Relaxed structures: P-62m CaP(10-10) on F-43m SiGe(110)

1 cell of CaP(10-10) on 2 of SiGe(110), with [0001] along [001]; the film is strained by +2.6% and −3.0% in the plane and +0.0% along its normal. The learned potential PET-MAD placed the film on the substrate, for up to three pairs of terminations. DFT then relaxed up to 6 Å on each side of the interface, with the rest of the substrate held and the rest of the film rigid, and the same atoms of each slab alone.

The interface (24 Ca, 24 Ge, 4 H, 24 P and 24 Si atoms), relaxed in r2SCAN+rVV10:
100
Lattice="0 5.5305 0 -7.8213 0 0 0 0 64" pbc="T T F"
H -7.807 0.519 7.546
H -3.897 0.519 7.546
H -5.859 3.64 7.516
H -1.949 3.64 7.516
Si -7.814 1.399 8.753
Si -3.903 1.399 8.753
Ge -5.858 2.748 8.768
Ge -1.948 2.748 8.768
Ge -7.814 0.002 10.688
Ge -3.903 0.002 10.688
Si -5.86 4.153 10.688
Si -1.95 4.153 10.688
Si -7.819 1.384 12.641
Si -3.908 1.384 12.641
Ge -5.862 2.767 12.643
Ge -1.952 2.767 12.643
Ge -3.911 0 14.597
Ge 0 0 14.597
Si -5.866 4.148 14.597
Si -1.955 4.148 14.597
Si -3.911 1.383 16.552
Si 0 1.383 16.552
Ge -5.866 2.765 16.552
Ge -1.955 2.765 16.552
Ge -3.911 0 18.508
Ge 0 0 18.508
Si -5.866 4.148 18.508
Si -1.955 4.148 18.508
Si -3.911 1.383 20.463
Si 0 1.383 20.463
Ge -5.866 2.765 20.463
Ge -1.955 2.765 20.463
Ge -3.911 0 22.418
Ge 0 0 22.418
Si -5.866 4.148 22.418
Si -1.955 4.148 22.418
Si -3.911 1.383 24.373
Si 0 1.383 24.373
Ge -5.866 2.765 24.373
Ge -1.955 2.765 24.373
Ge -3.923 0.016 26.337
Si -1.977 4.162 26.303
Ge -7.81 5.505 26.322
Si -5.845 4.13 26.36
Si -0.007 1.45 28.206
Ge -1.99 2.753 28.213
Ge -5.828 2.741 28.342
Si -3.907 1.289 28.366
Ge -7.811 0.069 30.117
Si -1.959 3.934 30.254
Si -5.883 4.234 30.256
Ge -3.809 0.019 30.436
P -6.968 1.206 32.237
Ca -4.038 2.458 32.258
P -6.742 3.39 32.297
Ca -1.585 5.286 32.566
Ca -0.613 2.477 34.528
Ca -5.732 5.205 34.45
P -3.073 0.864 34.632
P -3.044 4.121 34.613
Ca -4.302 2.479 36.615
P -6.953 1.319 36.692
P -6.957 3.623 36.696
Ca -1.646 5.243 36.899
Ca -5.566 5.241 38.79
P -3.047 1.332 38.925
P -3.03 3.619 38.924
Ca -0.367 2.469 39.064
P -6.93 0.837 41.126
Ca -4.517 2.491 41.126
P -6.977 4.121 41.127
Ca -1.885 5.245 41.127
Ca -0.367 2.471 43.189
P -3.048 1.33 43.326
P -3.03 3.618 43.329
Ca -5.567 5.24 43.462
Ca -1.656 5.241 45.397
P -6.958 1.332 45.532
P -6.941 3.619 45.531
Ca -4.278 2.469 45.671
P -3.019 0.837 47.733
Ca -0.607 2.491 47.733
P -3.066 4.121 47.733
Ca -5.795 5.245 47.734
Ca -4.278 2.471 49.796
P -6.958 1.33 49.933
P -6.941 3.618 49.936
Ca -1.657 5.24 50.069
Ca -5.566 5.241 52.004
P -3.047 1.332 52.139
P -3.03 3.619 52.137
Ca -0.379 2.474 52.273
Ca -4.543 2.476 54.274
Ca -1.921 5.241 54.334
P -6.973 0.835 54.413
P -6.968 4.115 54.418
Ca -0.565 2.474 56.299
P -3.072 3.586 56.446
P -3.075 1.379 56.459
Ca -5.249 5.245 56.512

The strained slab of P-62m CaP(10-10) alone (24 Ca and 24 P atoms), relaxed in r2SCAN+rVV10:
48
Lattice="0 5.5305 0 -7.8213 0 0 0 0 38.4" pbc="T T F"
Ca -1.314 5.207 7.131
P -6.971 1.318 7.164
P -6.973 3.563 7.157
Ca -4.508 2.442 7.359
P -3.041 0.799 9.212
P -3.042 4.085 9.212
Ca -0.578 2.442 9.34
Ca -5.846 5.206 9.284
Ca -4.272 2.442 11.338
P -6.938 1.291 11.525
P -6.936 3.589 11.526
Ca -1.642 5.207 11.609
Ca -5.558 5.208 13.55
P -3.039 1.299 13.685
P -3.021 3.586 13.684
Ca -0.358 2.436 13.824
P -6.921 0.804 15.886
Ca -4.509 2.458 15.886
P -6.968 4.088 15.886
Ca -1.876 5.212 15.887
Ca -0.358 2.438 17.949
P -3.039 1.297 18.086
P -3.021 3.585 18.089
Ca -5.559 5.207 18.222
Ca -1.647 5.208 20.157
P -6.949 1.299 20.292
P -6.932 3.586 20.29
Ca -4.269 2.436 20.431
P -3.01 0.804 22.492
Ca -0.598 2.458 22.493
P -3.057 4.088 22.493
Ca -5.787 5.212 22.493
Ca -4.269 2.438 24.556
P -6.95 1.297 24.693
P -6.932 3.585 24.696
Ca -1.648 5.207 24.829
Ca -5.558 5.208 26.763
P -3.039 1.299 26.899
P -3.021 3.586 26.897
Ca -0.37 2.441 27.032
Ca -4.534 2.443 29.034
Ca -1.912 5.208 29.094
P -6.964 0.802 29.173
P -6.959 4.082 29.178
Ca -0.556 2.441 31.058
P -3.066 1.346 31.218
P -3.064 3.553 31.206
Ca -5.24 5.213 31.271
